Relaxed point defects in W (Im-3m)

Each is one defect in a periodic cell, named by the atoms that it adds and removes. Nearby atoms may have rearranged, and its site needn't be the most stable one. Unless it was free, the lattice is the bulk crystal's, which may come from another functional.

Ru in place of one W atom (RuW53), relaxed in r2SCAN:
54
Lattice="0 0 -9.5066 0 9.5066 0 9.5066 0 0" pbc="T T T"
Ru 0.005 0.003 -9.505
W 3.156 0.003 -9.505
W 6.36 0.003 -9.505
W 0.005 3.153 -9.505
W 3.169 3.167 -9.505
W 6.347 3.167 -9.505
W 3.169 6.345 -9.505
W 6.347 6.345 -9.505
W 0.005 6.358 -9.505
W 1.596 1.594 -7.914
W 4.758 1.586 -7.921
W 7.92 1.593 -7.914
W 1.588 4.756 -7.921
W 4.758 4.756 -7.922
W 7.927 4.756 -7.921
W 1.596 7.918 -7.914
W 4.758 7.925 -7.921
W 7.92 7.918 -7.914
W 0.005 0.003 -6.354
W 3.169 0.003 -6.34
W 6.347 0.003 -6.34
W 0.005 3.167 -6.34
W 3.174 3.172 -6.335
W 6.342 3.172 -6.335
W 0.005 6.345 -6.34
W 3.174 6.34 -6.335
W 6.342 6.34 -6.335
W 1.588 1.586 -4.752
W 4.758 1.586 -4.752
W 7.927 1.587 -4.752
W 1.588 4.756 -4.752
W 4.758 4.756 -4.752
W 7.928 4.756 -4.752
W 1.588 7.925 -4.752
W 4.758 7.926 -4.752
W 7.927 7.925 -4.752
W 3.169 0.003 -3.163
W 6.347 0.003 -3.163
W 0.005 3.167 -3.163
W 3.174 3.172 -3.168
W 6.342 3.172 -3.168
W 0.005 6.345 -3.163
W 3.174 6.34 -3.168
W 6.342 6.34 -3.168
W 0.005 0.003 -3.149
W 1.596 1.594 -1.589
W 4.758 1.587 -1.582
W 7.92 1.593 -1.589
W 1.588 4.756 -1.582
W 4.758 4.756 -1.582
W 7.927 4.756 -1.582
W 1.595 7.918 -1.589
W 4.758 7.925 -1.582
W 7.92 7.918 -1.589
